Relaxed structures from a DFT study of these cases:
- the Mo-P pair (Mo on Cu's site and P on Cu's site) in Cu (Fm-3m); 108-site supercell
- Mo on Cu's site in Cu (Fm-3m); 108-site supercell
- P on Cu's site in Cu (Fm-3m); 108-site supercell

They can include metastable forms, forms that only their symmetry keeps from distorting, and reference structures, such as a clean host or a free molecule. Many lattices were held, and may come from another functional. Learned potentials proposed many of the starting structures, and made any amorphous part.

A supercell with Mo in place of Cu and P in place of Cu (106 Cu, 1 Mo and 1 P atoms), relaxed in r2SCAN:
108
Lattice="0 0 10.7158 10.7158 0 0 0 10.7158 0" pbc="T T T"
Cu 3.578 0.005 0
Cu 1.78 1.777 0
Cu 5.356 1.787 0
Cu 8.958 1.829 0
Cu 0.019 3.582 0
Cu 3.563 3.581 0
Cu 7.139 3.566 0
Cu 8.922 5.331 0
Cu 1.776 5.368 0
Cu 5.367 5.363 0
Cu 3.562 7.125 0
Cu 7.152 7.182 0
Cu 10.704 7.156 0
Cu 1.813 8.938 0
Cu 5.315 8.902 0
P 8.95 8.91 0
Mo 7.234 10.625 0
Cu 10.677 10.708 0
Cu 1.777 0.002 1.783
Cu 0.014 1.8 1.802
Cu 3.569 1.789 1.785
Cu 7.151 1.799 1.807
Cu 1.793 3.574 1.784
Cu 5.355 3.575 1.785
Cu 8.937 3.581 1.801
Cu 0.005 5.36 1.785
Cu 3.569 5.351 1.784
Cu 7.142 5.367 1.783
Cu 1.784 7.139 1.785
Cu 5.344 7.13 1.802
Cu 8.933 7.139 1.797
Cu 0.005 8.927 1.797
Cu 3.563 8.923 1.801
Cu 5.345 10.709 1.807
Cu 8.977 0.029 1.896
Cu 7.114 8.882 1.896
Cu 0.03 0.005 3.601
Cu 3.559 0.005 3.576
Cu 7.137 0.007 3.59
Cu 1.797 1.796 3.575
Cu 5.348 1.796 3.574
Cu 8.939 1.815 3.603
Cu 0.013 3.582 3.575
Cu 3.569 3.575 3.57
Cu 7.139 3.584 3.576
Cu 5.347 5.347 3.575
Cu 1.79 5.354 3.57
Cu 8.938 5.355 3.57
Cu 0.009 7.135 3.57
Cu 3.562 7.131 3.575
Cu 7.139 7.114 3.601
Cu 1.789 8.922 3.57
Cu 5.329 8.92 3.603
Cu 8.945 8.914 3.625
Cu 1.801 0.005 5.358
Cu 5.342 0.009 5.358
Cu 8.935 0.013 5.358
Cu 0.018 1.803 5.358
Cu 3.569 1.797 5.358
Cu 7.134 1.802 5.358
Cu 1.794 3.578 5.358
Cu 5.347 3.574 5.358
Cu 8.937 3.591 5.358
Cu 3.566 5.35 5.358
Cu 7.139 5.343 5.358
Cu 0.011 5.355 5.358
Cu 1.789 7.133 5.358
Cu 5.341 7.126 5.358
Cu 8.941 7.116 5.358
Cu 0.028 8.919 5.358
Cu 3.552 8.923 5.358
Cu 7.131 8.925 5.358
Cu 0.03 0.005 7.115
Cu 3.559 0.005 7.139
Cu 7.137 0.007 7.125
Cu 1.797 1.796 7.141
Cu 5.348 1.796 7.141
Cu 8.939 1.815 7.113
Cu 0.013 3.582 7.141
Cu 3.569 3.575 7.146
Cu 7.139 3.584 7.139
Cu 5.347 5.347 7.141
Cu 1.79 5.354 7.146
Cu 8.938 5.355 7.145
Cu 0.009 7.135 7.146
Cu 3.562 7.131 7.141
Cu 7.139 7.114 7.115
Cu 1.789 8.922 7.145
Cu 5.329 8.92 7.113
Cu 8.945 8.914 7.091
Cu 8.977 0.029 8.82
Cu 7.114 8.882 8.82
Cu 1.777 0.002 8.933
Cu 0.014 1.8 8.914
Cu 3.569 1.789 8.931
Cu 7.151 1.799 8.909
Cu 1.793 3.574 8.932
Cu 5.355 3.575 8.931
Cu 8.937 3.581 8.915
Cu 0.005 5.36 8.931
Cu 3.569 5.351 8.932
Cu 7.142 5.367 8.933
Cu 1.784 7.139 8.931
Cu 5.344 7.13 8.914
Cu 8.933 7.139 8.919
Cu 0.005 8.927 8.919
Cu 3.563 8.923 8.915
Cu 5.345 10.709 8.909

A supercell with Mo in place of Cu and P in place of Cu (106 Cu, 1 Mo and 1 P atoms), relaxed in r2SCAN:
108
Lattice="0 0 10.7158 10.7158 0 0 0 10.7158 0" pbc="T T T"
P 3.587 0 0
Mo 7.172 0 0
Cu 10.692 0 0
Cu 1.786 1.789 0
Cu 5.329 1.824 0
Cu 8.963 1.826 0
Cu 0.016 3.587 0
Cu 3.56 3.61 0
Cu 7.146 3.573 0
Cu 1.777 5.358 0
Cu 5.366 5.358 0
Cu 8.933 5.358 0
Cu 0.016 7.128 0
Cu 3.56 7.106 0
Cu 7.146 7.142 0
Cu 1.786 8.926 0
Cu 5.329 8.892 0
Cu 8.963 8.89 0
Cu 1.786 0 1.789
Cu 5.329 0 1.824
Cu 8.963 0 1.826
Cu 0.017 1.795 1.795
Cu 3.56 1.799 1.799
Cu 7.14 1.822 1.822
Cu 1.784 3.577 1.794
Cu 5.35 3.587 1.799
Cu 8.94 3.582 1.796
Cu 0.001 5.358 1.793
Cu 3.564 5.358 1.802
Cu 7.15 5.358 1.79
Cu 1.784 7.138 1.794
Cu 5.35 7.128 1.799
Cu 8.94 7.134 1.796
Cu 0.017 8.921 1.795
Cu 3.56 8.917 1.799
Cu 7.14 8.894 1.822
Cu 0.016 0 3.587
Cu 3.56 0 3.61
Cu 7.146 0 3.573
Cu 1.784 1.794 3.577
Cu 5.35 1.799 3.587
Cu 8.94 1.796 3.582
Cu 0.001 3.578 3.578
Cu 3.566 3.578 3.578
Cu 7.147 3.588 3.588
Cu 1.78 5.358 3.578
Cu 5.356 5.358 3.581
Cu 8.935 5.358 3.578
Cu 0.001 7.138 3.578
Cu 3.566 7.138 3.578
Cu 7.147 7.128 3.588
Cu 1.784 8.922 3.577
Cu 5.35 8.917 3.587
Cu 8.94 8.92 3.582
Cu 1.777 0 5.358
Cu 5.366 0 5.358
Cu 8.933 0 5.358
Cu 0.001 1.793 5.358
Cu 3.564 1.802 5.358
Cu 7.15 1.79 5.358
Cu 1.78 3.578 5.358
Cu 5.356 3.581 5.358
Cu 8.935 3.578 5.358
Cu 3.567 5.358 5.358
Cu 7.148 5.358 5.358
Cu 10.715 5.358 5.358
Cu 1.78 7.137 5.358
Cu 5.356 7.135 5.358
Cu 8.935 7.138 5.358
Cu 0.001 8.923 5.358
Cu 3.564 8.914 5.358
Cu 7.15 8.926 5.358
Cu 0.016 0 7.128
Cu 3.56 0 7.106
Cu 7.146 0 7.142
Cu 1.784 1.794 7.138
Cu 5.35 1.799 7.128
Cu 8.94 1.796 7.134
Cu 0.001 3.578 7.138
Cu 3.566 3.578 7.138
Cu 7.147 3.588 7.128
Cu 1.78 5.358 7.137
Cu 5.356 5.358 7.135
Cu 8.935 5.358 7.138
Cu 0.001 7.138 7.138
Cu 3.566 7.138 7.138
Cu 7.147 7.128 7.128
Cu 1.784 8.922 7.138
Cu 5.35 8.917 7.128
Cu 8.94 8.92 7.134
Cu 1.786 0 8.926
Cu 5.329 0 8.892
Cu 8.963 0 8.89
Cu 0.017 1.795 8.921
Cu 3.56 1.799 8.917
Cu 7.14 1.822 8.894
Cu 1.784 3.577 8.922
Cu 5.35 3.587 8.917
Cu 8.94 3.582 8.92
Cu 0.001 5.358 8.923
Cu 3.564 5.358 8.914
Cu 7.15 5.358 8.926
Cu 1.784 7.138 8.922
Cu 5.35 7.128 8.917
Cu 8.94 7.134 8.92
Cu 0.017 8.921 8.921
Cu 3.56 8.917 8.917
Cu 7.14 8.894 8.894

A supercell with Mo in place of Cu and P in place of Cu (106 Cu, 1 Mo and 1 P atoms), relaxed in r2SCAN:
108
Lattice="0 0 10.7158 10.7158 0 0 0 10.7158 0" pbc="T T T"
Cu 1.787 1.788 0.003
Cu 5.325 1.819 0.003
Cu 8.959 1.816 0.032
Cu 0.015 3.587 0.005
Cu 3.561 3.59 -0.001
Cu 7.143 3.577 -0.001
Cu 1.789 5.361 0
Cu 5.355 5.362 -0.001
Cu 8.932 5.359 0.003
Cu 0.018 7.133 -0.001
Cu 7.141 7.143 0.002
Cu 1.79 8.927 -0.001
Cu 8.962 8.897 0.003
Cu 0.005 10.715 -0.001
Cu 3.571 10.713 0.002
Mo 7.132 10.704 0.015
Cu 0.022 1.793 1.797
Cu 3.562 1.795 1.795
Cu 7.13 1.818 1.819
Cu 1.794 3.582 1.788
Cu 5.346 3.59 1.794
Cu 8.937 3.594 1.797
Cu 0.01 5.366 1.788
Cu 3.568 5.363 1.789
Cu 7.14 5.363 1.788
Cu 1.791 7.14 1.789
Cu 5.345 7.133 1.794
Cu 8.939 7.134 1.795
Cu 0.018 8.918 1.794
Cu 3.561 8.917 1.794
Cu 7.138 8.888 1.823
Cu 1.791 10.712 1.788
Cu 5.316 10.71 1.823
Cu 8.962 10.702 1.819
Cu 8.936 1.793 3.547
Cu 1.789 1.791 3.576
Cu 5.35 1.795 3.585
Cu 0.01 3.582 3.567
Cu 3.569 3.581 3.574
Cu 7.139 3.588 3.587
Cu 1.791 5.363 3.572
Cu 5.349 5.363 3.575
Cu 8.935 5.361 3.576
Cu 0.009 7.141 3.574
Cu 3.568 7.14 3.577
Cu 7.14 7.128 3.589
Cu 1.791 8.921 3.575
Cu 5.344 8.916 3.583
Cu 8.939 8.922 3.585
Cu 0.016 10.711 3.587
Cu 3.556 10.712 3.589
Cu 7.139 10.71 3.57
Cu 0.008 1.795 5.341
Cu 3.568 1.79 5.348
Cu 8.939 3.579 5.341
Cu 8.934 7.14 5.348
Cu 1.78 -0.001 5.36
Cu 8.928 0 5.355
Cu 7.144 1.784 5.355
Cu 1.785 3.578 5.353
Cu 5.355 3.578 5.357
Cu 0.006 5.357 5.353
Cu 3.568 5.359 5.357
Cu 7.143 5.352 5.36
Cu 1.787 7.14 5.357
Cu 5.352 7.136 5.358
Cu 0.006 8.927 5.357
Cu 3.565 8.924 5.358
Cu 7.142 8.931 5.359
Cu 5.359 10.714 5.359
Cu 0.006 0.007 7.131
Cu 1.813 1.793 7.136
Cu 5.323 1.795 7.137
P 8.953 1.809 7.096
Cu 0 3.572 7.136
Cu 3.567 3.586 7.139
Cu 7.151 3.578 7.131
Cu 1.782 5.354 7.138
Cu 5.356 5.354 7.139
Cu 8.937 5.385 7.136
Cu 0.014 7.139 7.139
Cu 3.565 7.137 7.139
Cu 7.134 7.129 7.13
Cu 1.782 8.928 7.139
Cu 5.348 8.92 7.132
Cu 8.939 8.894 7.137
Cu 3.557 10.706 7.13
Cu 7.144 0 7.152
Cu 1.784 0.002 8.928
Cu 5.326 0 8.901
Cu 8.96 0.011 8.902
Cu 0.014 1.797 8.928
Cu 3.559 1.796 8.931
Cu 7.155 1.816 8.902
Cu 1.783 3.579 8.926
Cu 5.355 3.582 8.922
Cu 8.941 3.586 8.928
Cu 0.007 5.355 8.926
Cu 3.567 5.359 8.924
Cu 7.146 5.356 8.928
Cu 1.787 7.139 8.924
Cu 5.347 7.132 8.921
Cu 8.94 7.131 8.931
Cu 0.01 8.927 8.922
Cu 3.56 8.919 8.921
Cu 7.144 8.898 8.901
Cu 3.556 7.128 10.714
Cu 5.319 8.891 10.714
